Relaxed structures: Pnma Ni2Si(001) on P-3m1 Ag2F(01-11)

4 cells of Ni2Si(001) on 4 of Ag2F(01-11), with [1-10] along [1-213]; the film is strained by +4.8% and −2.2% in the plane and −0.8% along its normal. The learned potential PET-MAD placed the film on the substrate, for up to three pairs of terminations. DFT then relaxed up to 6 Å on each side of the interface, with the rest of the substrate held and the rest of the film rigid, and the same atoms of each slab alone.

The interface (40 Ag, 20 F, 64 Ni and 32 Si atoms), relaxed in r2SCAN+rVV10:
156
Lattice="-1.4849 6.2661 0 -11.8792 0 0 0 0 38.4" pbc="T T F"
F -11.875 4.149 7.059
F -8.905 4.149 7.059
F -5.935 4.149 7.059
F -2.966 4.149 7.059
Ag -10.394 6.084 7.207
Ag -7.424 6.084 7.207
Ag -4.455 6.084 7.207
Ag -1.485 6.084 7.207
Ag -10.4 2.232 7.284
Ag -7.431 2.232 7.284
Ag -4.461 2.232 7.284
Ag -1.491 2.232 7.284
Ag -11.879 5.103 9.52
Ag -8.909 5.103 9.52
Ag -5.939 5.103 9.52
Ag -2.969 5.103 9.52
Ag -11.885 1.238 9.641
Ag -8.915 1.238 9.641
Ag -5.946 1.238 9.641
Ag -2.976 1.238 9.641
F -10.389 3.204 9.607
F -7.42 3.204 9.607
F -4.45 3.204 9.607
F -1.48 3.204 9.607
F -11.879 2.111 11.931
F -8.909 2.111 11.931
F -5.94 2.111 11.931
F -2.97 2.111 11.931
Ag -10.394 4.062 11.869
Ag -7.425 4.062 11.869
Ag -4.455 4.062 11.869
Ag -1.485 4.062 11.869
Ag -10.394 0.161 11.993
Ag -7.425 0.161 11.993
Ag -4.455 0.161 11.993
Ag -1.485 0.161 11.993
Ag -5.95 2.936 14.149
Ag -8.869 3.022 14.244
Ag -3.024 3.06 14.189
F -10.454 1.103 14.273
Ag -11.962 3.092 14.297
Ag -10.362 5.362 14.314
Ag -7.39 5.372 14.293
Ag -4.492 5.418 14.289
Ag -1.454 5.452 14.26
F -4.394 1.117 14.396
F -7.443 1.05 14.466
F -1.484 1.058 14.529
Ag -10.425 1.99 16.407
Ag -2.774 4.611 16.46
F -7.211 5.992 16.534
Ag -1.89 2.127 16.631
Ag -5.646 4.047 16.551
F -10.73 6.17 16.568
Ag -7.453 2.006 16.82
Ag -8.968 4.315 16.795
Ag -11.9 4.23 17.085
F -4.452 6.243 17.072
F -0.17 0.339 17.331
Ag -4.703 1.659 17.327
Ni -9.095 0.644 18.448
Ni -7.025 5.139 18.52
Ni -12.125 1.982 18.623
Ni -3.933 3.702 18.597
Si -10.026 2.721 18.834
Si -4.841 5.764 18.766
Si -1.726 3.78 18.993
Si -6.916 0.679 19.058
Ni -6.116 2.856 19.236
Ni -12.751 5.974 19.254
Ni -2.662 1.599 19.415
Ni -9.338 4.763 19.395
Ni -4.89 0.657 20.122
Ni -11.601 3.885 20.135
Ni -8.288 2.186 20.191
Ni -3.091 5.343 20.161
Si -7.459 4.291 20.542
Si -10.857 6.013 20.53
Si -0.814 1.128 20.603
Si -4.206 2.768 20.61
Ni -10.549 1.702 21.095
Ni -5.31 4.777 21.147
Ni -7.136 0.067 21.28
Ni -1.958 3.231 21.256
Ni -2.906 0.871 21.844
Ni -6.259 2.441 21.796
Ni -9.579 4.007 21.811
Ni -12.933 5.6 21.786
Si -5.083 0.47 22.419
Si -8.443 2.039 22.443
Si -11.76 3.623 22.412
Si -3.23 5.173 22.432
Ni -0.684 1.489 22.809
Ni -4.041 3.049 22.814
Ni -7.367 4.596 22.788
Ni -10.729 6.172 22.782
Ni -10.336 2.316 23.643
Ni -5.136 5.442 23.648
Ni -6.992 0.757 23.668
Ni -1.786 3.89 23.662
Si -11.135 0.171 23.998
Si -2.597 1.737 23.998
Si -5.938 3.304 23.998
Si -9.279 4.871 23.998
Ni -4.774 1.34 24.64
Ni -8.115 2.906 24.64
Ni -11.456 4.473 24.64
Ni -2.918 6.039 24.64
Ni -9.044 0.558 25.267
Ni -0.506 2.124 25.267
Ni -3.847 3.691 25.267
Ni -7.188 5.257 25.267
Si -6.866 0.955 25.908
Si -10.207 2.522 25.908
Si -1.669 4.088 25.908
Si -5.01 5.655 25.908
Ni -2.722 1.53 26.258
Ni -6.063 3.096 26.258
Ni -9.404 4.663 26.258
Ni -12.745 6.229 26.258
Ni -4.953 0.709 27.11
Ni -8.294 2.276 27.11
Ni -11.636 3.842 27.11
Ni -3.097 5.409 27.11
Si -0.805 1.293 27.476
Si -4.146 2.86 27.476
Si -7.487 4.426 27.476
Si -10.828 5.993 27.476
Ni -7.17 0.118 28.105
Ni -10.511 1.685 28.105
Ni -1.972 3.251 28.105
Ni -5.314 4.818 28.105
Ni -2.891 0.904 28.679
Ni -6.232 2.471 28.679
Ni -9.573 4.037 28.679
Ni -12.914 5.604 28.679
Si -5.075 0.479 29.353
Si -8.416 2.046 29.353
Si -11.757 3.612 29.353
Si -3.219 5.179 29.353
Ni -0.676 1.535 29.754
Ni -4.017 3.101 29.754
Ni -7.358 4.668 29.754
Ni -10.699 6.234 29.754
Ni -6.985 0.716 30.574
Ni -10.326 2.282 30.574
Ni -1.788 3.849 30.574
Ni -5.129 5.415 30.574
Si -11.149 0.103 30.933
Si -2.611 1.67 30.933
Si -5.952 3.236 30.933
Si -9.293 4.803 30.933
Ni -4.763 1.358 31.371
Ni -8.104 2.924 31.371
Ni -11.445 4.491 31.371
Ni -2.907 6.057 31.371

The strained slab of Pnma Ni2Si(001) alone (64 Ni and 32 Si atoms), relaxed in r2SCAN+rVV10:
96
Lattice="-1.4849 6.2661 0 -11.8792 0 0 0 0 25.92" pbc="T T F"
Ni -3.86 3.539 6.51
Ni -7.191 5.225 6.506
Ni -9.216 0.655 6.688
Ni -12.148 1.856 6.715
Si -10.109 2.686 6.942
Si -6.961 0.826 6.984
Si -1.692 3.654 6.99
Si -5.04 5.44 7.005
Ni -2.678 1.346 7.399
Ni -6.06 3.009 7.397
Ni -9.408 4.761 7.391
Ni -12.816 5.866 7.391
Ni -4.973 0.673 8.16
Ni -8.268 2.356 8.213
Ni -11.637 3.814 8.203
Ni -3.116 5.184 8.187
Si -0.842 0.992 8.649
Si -4.13 2.751 8.578
Si -7.48 4.445 8.567
Si -10.909 5.896 8.637
Ni -10.539 1.637 9.143
Ni -7.209 0.128 9.259
Ni -1.936 3.112 9.283
Ni -5.322 4.746 9.288
Ni -9.605 3.997 9.842
Ni -2.938 0.824 9.878
Ni -6.242 2.41 9.862
Ni -12.949 5.516 9.897
Si -5.116 0.419 10.45
Si -8.438 2.015 10.456
Si -11.772 3.541 10.473
Si -3.251 5.118 10.479
Ni -0.698 1.409 10.846
Ni -4.04 2.985 10.838
Ni -7.393 4.548 10.835
Ni -10.725 6.146 10.852
Ni -7.002 0.704 11.706
Ni -10.333 2.257 11.682
Ni -1.805 3.825 11.71
Ni -5.157 5.404 11.712
Si -11.143 0.118 12.046
Si -2.605 1.684 12.046
Si -5.946 3.251 12.046
Si -9.287 4.817 12.046
Ni -4.782 1.286 12.687
Ni -8.123 2.853 12.687
Ni -11.464 4.42 12.687
Ni -2.926 5.986 12.687
Ni -9.052 0.505 13.315
Ni -0.514 2.071 13.315
Ni -3.855 3.638 13.315
Ni -7.196 5.204 13.315
Si -6.875 0.902 13.956
Si -10.216 2.468 13.956
Si -1.677 4.035 13.956
Si -5.019 5.602 13.956
Ni -2.73 1.477 14.306
Ni -6.071 3.043 14.306
Ni -9.412 4.61 14.306
Ni -12.753 6.176 14.306
Ni -4.962 0.656 15.157
Ni -8.303 2.222 15.157
Ni -11.644 3.789 15.157
Ni -3.106 5.356 15.157
Si -0.813 1.24 15.524
Si -4.154 2.806 15.524
Si -7.496 4.373 15.524
Si -10.836 5.94 15.524
Ni -7.178 0.065 16.152
Ni -10.519 1.631 16.152
Ni -1.981 3.198 16.152
Ni -5.322 4.764 16.152
Ni -2.899 0.851 16.726
Ni -6.24 2.418 16.726
Ni -9.582 3.984 16.726
Ni -12.922 5.551 16.726
Si -5.083 0.426 17.401
Si -8.424 1.993 17.401
Si -11.765 3.559 17.401
Si -3.227 5.126 17.401
Ni -0.684 1.481 17.802
Ni -4.025 3.048 17.802
Ni -7.366 4.615 17.802
Ni -10.707 6.181 17.802
Ni -6.994 0.663 18.622
Ni -10.335 2.229 18.622
Ni -1.796 3.796 18.622
Ni -5.138 5.362 18.622
Si -11.158 0.05 18.981
Si -2.619 1.617 18.981
Si -5.96 3.183 18.981
Si -9.301 4.749 18.981
Ni -4.771 1.304 19.419
Ni -8.112 2.871 19.419
Ni -11.453 4.437 19.419
Ni -2.915 6.004 19.419

The interface (40 Ag, 20 F, 64 Ni and 32 Si atoms), relaxed in r2SCAN+rVV10:
156
Lattice="-1.4849 6.2661 0 -11.8792 0 0 0 0 38.4" pbc="T T F"
F -11.875 4.149 6.985
F -8.905 4.149 6.985
F -5.935 4.149 6.985
F -2.966 4.149 6.985
Ag -10.394 6.084 7.133
Ag -7.424 6.084 7.133
Ag -4.455 6.084 7.133
Ag -1.485 6.084 7.133
Ag -10.4 2.232 7.21
Ag -7.431 2.232 7.21
Ag -4.461 2.232 7.21
Ag -1.491 2.232 7.21
Ag -11.879 5.103 9.446
Ag -8.909 5.103 9.446
Ag -5.939 5.103 9.446
Ag -2.969 5.103 9.446
F -10.389 3.204 9.533
F -7.42 3.204 9.533
F -4.45 3.204 9.533
F -1.48 3.204 9.533
Ag -11.885 1.238 9.567
Ag -8.915 1.238 9.567
Ag -5.946 1.238 9.567
Ag -2.976 1.238 9.567
Ag -10.394 4.062 11.795
Ag -7.425 4.062 11.795
Ag -4.455 4.062 11.795
Ag -1.485 4.062 11.795
Ag -10.394 0.161 11.919
Ag -7.425 0.161 11.919
Ag -4.455 0.161 11.919
Ag -1.485 0.161 11.919
F -11.879 2.111 11.857
F -8.909 2.111 11.857
F -5.94 2.111 11.857
F -2.97 2.111 11.857
Ag -2.937 3.027 14.042
Ag -11.884 3.056 14.128
Ag -5.923 3.084 14.062
F -4.582 1.069 14.17
F -1.435 1.114 14.234
Ag -8.947 3.05 14.188
Ag -4.462 5.41 14.197
Ag -1.464 5.449 14.204
Ag -10.389 5.415 14.308
F -10.322 1.101 14.433
Ag -7.463 5.35 14.358
F -7.425 1.039 14.54
F -3.111 0.087 16.296
Ag -4.42 2.043 16.324
Ag -7.239 2.577 16.386
Ag -2.923 4.378 16.399
Ag -11.992 4.425 16.518
Ag -1.593 1.905 16.597
Ag -10.596 2.061 16.637
F -11.833 0.03 16.829
Ag -9.214 4.387 16.816
F -7.418 6.245 17.073
F -8.589 0.504 17.283
Ag -5.508 4.342 17.43
Si -5.297 0.273 18.587
Si -12.133 2.815 18.593
Si -8.39 1.399 18.676
Si -3.359 4.535 18.841
Ni -0.973 0.483 18.882
Ni -4.307 2.276 18.927
Ni -7.7 3.53 18.87
Ni -11.082 4.847 19.007
Ni -10.025 2.582 19.583
Ni -4.864 6.026 19.616
Ni -1.401 4.359 19.841
Ni -6.539 1.524 19.864
Si -10.911 0.214 20.019
Si -2.422 1.784 20.079
Si -5.746 3.658 20.069
Si -9.193 4.697 20.112
Ni -7.11 5.429 20.566
Ni -8.741 0.471 20.669
Ni -12.15 2.08 20.771
Ni -3.579 3.632 20.881
Ni -2.744 6.021 21.322
Ni -4.522 1.328 21.397
Ni -7.963 2.962 21.366
Ni -11.234 4.411 21.448
Si -10.093 2.445 21.948
Si -4.91 5.608 21.933
Si -6.72 0.96 22.036
Si -1.539 4.042 22.074
Ni -10.882 0.293 22.311
Ni -5.709 3.439 22.335
Ni -2.314 1.867 22.365
Ni -9.018 5.076 22.354
Ni -8.65 1.193 23.189
Ni -11.97 2.696 23.232
Ni -3.472 4.348 23.227
Ni -6.772 5.85 23.19
Si -0.896 0.552 23.548
Si -4.225 2.178 23.563
Si -7.59 3.735 23.57
Si -10.915 5.323 23.581
Ni -3.075 0.196 24.201
Ni -6.416 1.763 24.201
Ni -9.757 3.329 24.201
Ni -1.219 4.896 24.201
Ni -10.685 0.98 24.827
Ni -2.147 2.547 24.827
Ni -5.488 4.113 24.827
Ni -8.829 5.68 24.827
Si -8.508 1.379 25.469
Si -11.849 2.946 25.469
Si -3.311 4.513 25.469
Si -6.652 6.079 25.469
Ni -1.022 0.387 25.819
Ni -4.363 1.954 25.819
Ni -7.704 3.52 25.819
Ni -11.045 5.087 25.819
Ni -6.593 1.136 26.669
Ni -9.934 2.703 26.669
Ni -1.396 4.269 26.669
Ni -4.737 5.836 26.669
Si -10.984 0.154 27.007
Si -2.446 1.721 27.007
Si -5.787 3.287 27.007
Si -9.128 4.854 27.007
Ni -8.799 0.558 27.669
Ni -12.14 2.125 27.669
Ni -3.602 3.691 27.669
Ni -6.943 5.258 27.669
Ni -4.54 1.339 28.284
Ni -7.881 2.905 28.284
Ni -11.223 4.472 28.284
Ni -2.684 6.039 28.284
Si -6.72 0.924 28.923
Si -10.061 2.491 28.923
Si -1.522 4.058 28.923
Si -4.864 5.624 28.923
Ni -10.851 0.359 29.215
Ni -2.312 1.925 29.215
Ni -5.653 3.492 29.215
Ni -8.994 5.058 29.215
Ni -8.609 1.223 30.164
Ni -11.95 2.79 30.164
Ni -3.412 4.356 30.164
Ni -6.753 5.923 30.164
Si -0.879 0.656 30.67
Si -4.22 2.223 30.67
Si -7.561 3.789 30.67
Si -10.902 5.356 30.67
Ni -3.059 0.241 30.97
Ni -6.4 1.807 30.97
Ni -9.741 3.374 30.97
Ni -1.203 4.94 30.97
Ni -10.653 1.056 31.452
Ni -2.115 2.623 31.452
Ni -5.456 4.189 31.452
Ni -8.797 5.756 31.452

The strained slab of Pnma Ni2Si(001) alone (64 Ni and 32 Si atoms), relaxed in r2SCAN+rVV10:
96
Lattice="-1.4849 6.2661 0 -11.8792 0 0 0 0 25.92" pbc="T T F"
Si -8.634 1.33 6.542
Si -11.97 2.888 6.543
Si -3.438 4.465 6.542
Si -6.772 6.024 6.543
Ni -1.015 0.457 6.851
Ni -4.359 2.02 6.851
Ni -7.698 3.589 6.851
Ni -11.041 5.15 6.852
Ni -6.639 1.25 7.603
Ni -9.976 2.829 7.608
Ni -1.443 4.382 7.603
Ni -4.777 5.966 7.608
Si -10.976 0.243 7.946
Si -2.431 1.831 7.937
Si -5.779 3.377 7.947
Si -9.114 4.96 7.939
Ni -8.822 0.565 8.678
Ni -12.155 2.127 8.681
Ni -3.626 3.7 8.678
Ni -6.959 5.261 8.68
Ni -4.574 1.343 9.277
Ni -7.909 2.905 9.277
Ni -11.256 4.475 9.278
Ni -2.711 6.038 9.277
Si -6.743 0.938 9.88
Si -10.081 2.509 9.883
Si -1.546 4.07 9.881
Si -4.884 5.644 9.882
Ni -10.88 0.347 10.235
Ni -2.344 1.907 10.23
Ni -5.684 3.481 10.235
Ni -9.026 5.041 10.231
Ni -8.644 1.202 11.116
Ni -11.986 2.768 11.116
Ni -3.447 4.335 11.116
Ni -6.789 5.901 11.116
Si -0.898 0.623 11.452
Si -4.238 2.191 11.452
Si -7.58 3.756 11.453
Si -10.92 5.323 11.453
Ni -3.078 0.22 12.093
Ni -6.419 1.786 12.093
Ni -9.76 3.353 12.093
Ni -1.222 4.919 12.093
Ni -10.688 1.004 12.72
Ni -2.15 2.57 12.72
Ni -5.491 4.137 12.72
Ni -8.832 5.703 12.72
Si -8.511 1.403 13.362
Si -11.852 2.969 13.362
Si -3.314 4.536 13.362
Si -6.655 6.102 13.362
Ni -1.025 0.41 13.712
Ni -4.366 1.977 13.712
Ni -7.707 3.543 13.712
Ni -11.048 5.11 13.712
Ni -6.596 1.159 14.562
Ni -9.937 2.726 14.562
Ni -1.399 4.293 14.562
Ni -4.74 5.859 14.562
Si -10.987 0.177 14.9
Si -2.449 1.744 14.9
Si -5.79 3.31 14.9
Si -9.131 4.877 14.9
Ni -8.802 0.581 15.561
Ni -12.143 2.148 15.561
Ni -3.605 3.714 15.561
Ni -6.946 5.281 15.561
Ni -4.543 1.362 16.177
Ni -7.884 2.929 16.177
Ni -11.226 4.495 16.177
Ni -2.687 6.062 16.177
Si -6.723 0.948 16.816
Si -10.064 2.514 16.816
Si -1.526 4.081 16.816
Si -4.867 5.647 16.816
Ni -10.854 0.382 17.108
Ni -2.315 1.948 17.108
Ni -5.656 3.515 17.108
Ni -8.997 5.081 17.108
Ni -8.612 1.246 18.057
Ni -11.953 2.813 18.057
Ni -3.415 4.379 18.057
Ni -6.756 5.946 18.057
Si -0.882 0.679 18.563
Si -4.223 2.246 18.563
Si -7.564 3.812 18.563
Si -10.905 5.379 18.563
Ni -3.062 0.264 18.863
Ni -6.403 1.831 18.863
Ni -9.744 3.397 18.863
Ni -1.206 4.964 18.863
Ni -10.656 1.08 19.345
Ni -2.118 2.646 19.345
Ni -5.459 4.213 19.345
Ni -8.8 5.779 19.345

The interface (40 Ag, 20 F, 64 Ni and 32 Si atoms), relaxed in r2SCAN+rVV10:
156
Lattice="-1.4849 6.2661 0 -11.8792 0 0 0 0 38.4" pbc="T T F"
F -11.875 4.149 7.024
F -8.905 4.149 7.024
F -5.935 4.149 7.024
F -2.966 4.149 7.024
Ag -10.4 2.232 7.249
Ag -7.431 2.232 7.249
Ag -4.461 2.232 7.249
Ag -1.491 2.232 7.249
Ag -10.394 6.084 7.172
Ag -7.424 6.084 7.172
Ag -4.455 6.084 7.172
Ag -1.485 6.084 7.172
Ag -11.879 5.103 9.485
Ag -8.909 5.103 9.485
Ag -5.939 5.103 9.485
Ag -2.969 5.103 9.485
Ag -11.885 1.238 9.606
Ag -8.915 1.238 9.606
Ag -5.946 1.238 9.606
Ag -2.976 1.238 9.606
F -10.389 3.204 9.572
F -7.42 3.204 9.572
F -4.45 3.204 9.572
F -1.48 3.204 9.572
Ag -10.394 4.062 11.834
Ag -7.425 4.062 11.834
Ag -4.455 4.062 11.834
Ag -1.485 4.062 11.834
F -11.879 2.111 11.896
F -8.909 2.111 11.896
F -5.94 2.111 11.896
F -2.97 2.111 11.896
Ag -10.394 0.161 11.958
Ag -7.425 0.161 11.958
Ag -4.455 0.161 11.958
Ag -1.485 0.161 11.958
Ag -5.902 2.946 14.044
F -7.485 1.09 14.216
Ag -2.975 2.998 14.175
Ag -8.903 3.075 14.228
Ag -7.453 5.425 14.211
Ag -4.397 5.412 14.238
F -10.36 1.093 14.266
F -4.376 1.061 14.333
Ag -11.9 3.033 14.285
Ag -1.471 5.399 14.31
F -1.492 1.1 14.408
Ag -10.423 5.365 14.376
Ag -5.962 4.337 16.256
F -6.014 0.011 16.399
F -11.72 0.173 16.534
Ag -7.369 1.878 16.482
Ag -10.326 2.08 16.505
Ag -3.002 4.317 16.536
F -10.389 6.261 16.652
Ag -1.555 1.841 16.775
Ag -4.622 2.086 16.882
Ag -8.65 4.21 17.046
Ag -11.999 4.289 16.972
F -5.004 6.219 17.324
Ni -11.574 0.817 18.592
Ni -9.89 5.888 18.567
Ni -2.893 2.792 18.712
Ni -6.328 3.664 18.68
Si -10.735 3.03 18.881
Si -2.2 4.909 18.9
Si -5.575 5.916 18.905
Si -7.341 1.537 18.982
Ni -1.975 0.428 19.643
Ni -5.051 1.748 19.572
Ni -8.596 3.473 19.617
Ni -11.931 4.973 19.636
Ni -7.665 5.849 19.965
Ni -0.879 2.648 20.143
Ni -4.311 4.309 20.063
Ni -9.532 1.211 20.162
Si -9.833 5.465 20.738
Si -11.702 0.638 20.786
Si -3.099 2.276 20.851
Si -6.464 3.965 20.87
Ni -3.974 0.077 21.176
Ni -7.274 1.777 21.194
Ni -10.609 3.322 21.171
Ni -2.125 4.729 21.174
Ni -5.041 2.56 22
Ni -8.398 4.205 22.011
Ni -11.742 5.644 22.018
Ni -1.709 0.906 22.052
Si -5.877 0.384 22.334
Si -9.185 2.031 22.377
Si -12.52 3.494 22.362
Si -4.019 5.029 22.364
Ni -8.058 0.042 22.981
Ni -11.358 1.549 22.972
Ni -2.827 3.106 23.027
Ni -6.188 4.719 23.05
Ni -3.776 0.79 23.646
Ni -1.908 5.468 23.639
Ni -7.102 2.365 23.651
Ni -10.444 3.923 23.652
Si -1.591 1.184 24.274
Si -4.932 2.751 24.274
Si -8.273 4.317 24.274
Si -11.614 5.884 24.274
Ni -5.984 0.192 24.625
Ni -9.325 1.758 24.625
Ni -0.787 3.325 24.625
Ni -4.128 4.891 24.625
Ni -11.563 0.917 25.484
Ni -3.025 2.483 25.484
Ni -6.366 4.05 25.484
Ni -9.707 5.617 25.484
Si -7.418 1.491 25.834
Si -10.759 3.057 25.834
Si -2.221 4.624 25.834
Si -5.562 6.19 25.834
Ni -1.9 0.322 26.476
Ni -5.241 1.889 26.476
Ni -8.582 3.455 26.476
Ni -11.923 5.022 26.476
Ni -9.517 1.1 27.057
Ni -0.978 2.667 27.057
Ni -4.319 4.233 27.057
Ni -7.661 5.8 27.057
Si -11.681 0.747 27.77
Si -3.143 2.314 27.77
Si -6.484 3.88 27.77
Si -9.825 5.447 27.77
Ni -3.962 0.124 28.076
Ni -7.303 1.691 28.076
Ni -10.644 3.257 28.076
Ni -2.106 4.824 28.076
Ni -1.726 0.963 28.92
Ni -5.067 2.53 28.92
Ni -8.408 4.096 28.92
Ni -11.749 5.663 28.92
Si -5.902 0.326 29.243
Si -9.243 1.892 29.243
Si -12.584 3.459 29.243
Si -4.046 5.026 29.243
Ni -11.421 1.526 30.077
Ni -2.883 3.093 30.077
Ni -6.224 4.659 30.077
Ni -9.565 6.226 30.077
Ni -3.784 0.788 30.481
Ni -7.125 2.354 30.481
Ni -10.466 3.921 30.481
Ni -1.928 5.487 30.481
Si -1.632 1.157 31.199
Si -4.973 2.723 31.199
Si -8.314 4.29 31.199
Si -11.655 5.856 31.199
Ni -6 0.244 31.399
Ni -9.341 1.811 31.399
Ni -0.803 3.378 31.399
Ni -4.144 4.944 31.399

The strained slab of Pnma Ni2Si(001) alone (64 Ni and 32 Si atoms), relaxed in r2SCAN+rVV10:
96
Lattice="-1.4849 6.2661 0 -11.8792 0 0 0 0 25.92" pbc="T T F"
Ni -11.527 0.954 6.598
Ni -2.989 2.521 6.598
Ni -6.33 4.087 6.598
Ni -9.671 5.654 6.598
Si -4.031 0.02 6.82
Si -7.372 1.586 6.82
Si -10.713 3.153 6.82
Si -2.174 4.72 6.82
Ni -1.872 0.389 7.496
Ni -5.213 1.956 7.496
Ni -8.554 3.522 7.496
Ni -11.895 5.088 7.496
Ni -9.453 1.213 7.937
Ni -0.915 2.78 7.937
Ni -4.256 4.346 7.937
Ni -7.597 5.913 7.937
Si -11.641 0.787 8.751
Si -3.103 2.354 8.751
Si -6.444 3.92 8.751
Si -9.785 5.487 8.751
Ni -3.937 0.167 9.101
Ni -7.278 1.733 9.101
Ni -10.619 3.3 9.101
Ni -2.081 4.866 9.101
Ni -1.695 0.99 9.921
Ni -5.036 2.556 9.921
Ni -8.377 4.123 9.921
Ni -11.718 5.689 9.921
Si -5.854 0.393 10.259
Si -9.195 1.959 10.259
Si -12.536 3.526 10.259
Si -3.998 5.092 10.259
Ni -8.026 0.023 10.925
Ni -11.367 1.59 10.925
Ni -2.829 3.156 10.925
Ni -6.17 4.723 10.925
Ni -3.757 0.802 11.561
Ni -7.098 2.369 11.561
Ni -10.439 3.935 11.561
Ni -1.901 5.502 11.561
Si -1.584 1.196 12.181
Si -4.925 2.763 12.181
Si -8.266 4.329 12.181
Si -11.607 5.896 12.181
Ni -5.978 0.204 12.532
Ni -9.319 1.77 12.532
Ni -12.66 3.337 12.532
Ni -4.121 4.903 12.532
Ni -11.557 0.929 13.391
Ni -3.018 2.496 13.391
Ni -6.359 4.062 13.391
Ni -9.7 5.629 13.391
Si -7.411 1.503 13.741
Si -10.752 3.069 13.741
Si -2.214 4.636 13.741
Si -5.555 6.202 13.741
Ni -1.893 0.334 14.383
Ni -5.234 1.901 14.383
Ni -8.575 3.467 14.383
Ni -11.916 5.034 14.383
Ni -9.51 1.112 14.964
Ni -0.972 2.679 14.964
Ni -4.313 4.245 14.964
Ni -7.654 5.812 14.964
Si -11.674 0.759 15.677
Si -3.136 2.326 15.677
Si -6.477 3.892 15.677
Si -9.818 5.459 15.677
Ni -3.956 0.137 15.983
Ni -7.297 1.703 15.983
Ni -10.638 3.27 15.983
Ni -2.1 4.836 15.983
Ni -1.72 0.975 16.827
Ni -5.061 2.542 16.827
Ni -8.402 4.108 16.827
Ni -11.743 5.675 16.827
Si -5.895 0.338 17.15
Si -9.236 1.905 17.15
Si -12.577 3.471 17.15
Si -4.039 5.038 17.15
Ni -11.415 1.538 17.984
Ni -2.877 3.105 17.984
Ni -6.218 4.671 17.984
Ni -9.559 6.238 17.984
Ni -3.777 0.8 18.388
Ni -7.118 2.366 18.388
Ni -10.459 3.933 18.388
Ni -1.921 5.5 18.388
Si -1.625 1.169 19.106
Si -4.966 2.736 19.106
Si -8.307 4.302 19.106
Si -11.648 5.869 19.106
Ni -5.993 0.257 19.306
Ni -9.334 1.823 19.306
Ni -12.675 3.39 19.306
Ni -4.137 4.956 19.306
